Relaxed surfaces of CuAlLi2P2 (P-4m2)

Miller indices refer to the conventional cell with roughly a = 4.0 Å, c = 5.7 Å. A slab's termination, or an adsorbate's site, needn't be the most stable one. Unless it was free, the lattice is the bulk crystal's, which may come from another functional.

A (101) slab (5 Al, 5 Cu, 10 Li and 10 P atoms), relaxed in r2SCAN with the first 10 atoms held:
30
Lattice="3.9652 0 0 0 6.9037 0 0 0 28.7467" pbc="T T F"
Li 0 0.036 11.939
Li 1.983 3.488 11.939
Cu 0 2.349 13.562
Al 1.983 5.801 13.562
P 0 0.049 14.37
P 1.983 3.51 14.376
Li 1.983 1.21 15.185
Li 0 4.662 15.185
Cu 0 0.071 16.808
Al 1.983 3.523 16.808
Al 1.983 3.288 6.901
P 0 4.53 7.155
Cu 0 6.828 7.42
P 1.983 1.056 7.759
Li 0 2.424 8.598
Li 1.983 5.516 8.593
Al 1.983 1.169 10.206
Cu 0 4.628 10.643
P 0 2.322 11.033
P 1.983 5.787 11.062
P 1.983 1.248 17.595
P 0 4.675 17.583
Li 1.983 5.849 18.45
Li 0 2.387 18.476
Al 1.983 1.205 20.101
Cu 0 4.731 20.101
P 1.983 5.871 20.839
P 0 2.363 20.901
Li 1.983 3.65 21.7
Li 0 6.891 21.846

A (001) slab (6 Al, 6 Cu, 12 Li and 12 P atoms), relaxed in r2SCAN:
36
Lattice="5.6076 0 0 0 5.6076 0 0 0 31.0942" pbc="T T F"
Li 3.49 2.077 7.316
Cu 0.027 5.539 7.716
P 1.394 1.451 8.403
P 4.115 4.172 8.405
Al 5.576 2.832 9.789
Al 2.734 5.599 9.789
Li 2.749 2.818 9.902
Li 5.561 0.004 10.062
P 4.144 1.422 11.246
P 1.374 4.193 11.278
Li 2.774 0.004 12.664
Cu 2.765 2.802 12.688
Li 5.563 2.792 12.664
Cu 5.569 5.606 12.717
P 1.363 1.398 14.099
P 4.169 4.205 14.098
Li 2.766 2.802 15.498
Al 5.57 2.803 15.505
Al 2.766 5.604 15.505
Li 5.57 5.605 15.513
P 4.166 1.401 16.911
P 1.365 4.202 16.913
Li 2.759 0.007 18.346
Cu 2.765 2.801 18.294
Li 5.577 2.795 18.346
Cu 5.569 5.605 18.323
P 4.177 4.214 19.733
P 1.34 1.377 19.765
Li 2.757 2.795 20.948
Li 5.552 5.589 21.109
Al 5.538 2.808 21.221
Al 2.772 5.575 21.221
P 4.198 1.348 22.607
P 1.311 4.235 22.606
Cu 2.831 2.868 23.295
Li 0.686 0.722 23.694

A (100) slab (8 Al, 8 Cu, 16 Li and 16 P atoms), relaxed in r2SCAN:
48
Lattice="3.9652 0 0 0 11.3028 0 0 0 30.0008" pbc="T T F"
P 0 4.157 6.969
Li 1.983 5.825 6.997
Al 1.983 3.017 7.404
Li 0 8.359 8.738
P 1.983 6.986 9.033
P 1.983 1.38 9.088
Li 0 2.869 9.149
Cu 0 5.624 9.079
Cu 0 0.325 9.522
Al 1.983 8.385 10.903
P 0 9.815 10.907
Li 1.983 5.631 11.012
Al 1.983 2.813 11.114
P 0 4.206 11.098
Li 1.983 11.207 11.165
Li 0 8.485 12.948
Cu 0 0.001 13.038
Cu 0 5.659 13.026
P 1.983 7.07 12.986
P 1.983 1.393 13.064
Li 0 2.797 13.072
Li 1.983 5.635 14.949
Al 1.983 8.46 14.945
P 0 4.22 15.034
P 0 9.871 14.967
Al 1.983 2.809 15.055
Li 1.983 11.287 15.051
P 1.983 7.045 16.937
Li 0 8.448 16.929
Cu 0 0.007 16.975
P 1.983 1.419 17.015
Cu 0 5.653 16.963
Li 0 2.834 17.053
Li 1.983 5.555 18.835
Al 1.983 8.464 18.887
P 0 9.857 18.903
Li 1.983 11.282 18.989
Al 1.983 2.734 19.098
P 0 4.163 19.093
Cu 0 5.976 20.479
P 1.983 7.031 20.913
Li 0 8.52 20.852
Cu 0 11.276 20.921
P 1.983 1.334 20.967
Li 0 2.708 21.263
Al 1.983 8.668 22.596
Li 1.983 0.173 23.004
P 0 9.808 23.032

A (112) slab (6 Al, 6 Cu, 12 Li and 12 P atoms), relaxed in r2SCAN:
36
Lattice="5.6076 0 0 0 7.9614 0 0 0 24.0986" pbc="T T F"
Li 2.684 0.235 6.766
Li 2.725 3.861 6.803
P 4.336 2.042 7.002
P 4.174 6.012 7.061
Al 5.276 0.045 7.496
Cu 5.289 4.04 7.555
P 1.484 0.053 9.006
Cu 2.925 2.04 9.013
P 1.472 4.029 9.046
Al 2.857 6.01 9.024
Li 0.099 2.056 9.108
Li 0.069 6.008 9.124
Li 2.842 0.064 11.038
Li 2.847 4.042 11.041
Cu 0.031 0.065 11.061
P 4.252 2.056 11.067
Al 0.046 4.041 11.058
P 4.245 6.03 11.067
P 1.441 0.08 13.031
Al 2.85 2.07 13.04
P 1.449 4.054 13.031
Cu 2.834 6.045 13.038
Li 0.043 2.069 13.057
Li 0.038 6.046 13.06
Li 2.872 0.102 14.974
Li 2.903 4.054 14.991
Al 0.053 0.1 15.075
P 4.276 2.081 15.052
Cu 0.122 4.07 15.086
P 4.288 6.057 15.092
Cu 2.485 2.07 16.544
Al 2.472 6.065 16.602
P 1.37 0.098 17.038
P 1.532 4.068 17.096
Li 5.529 2.249 17.296
Li 5.488 5.876 17.332
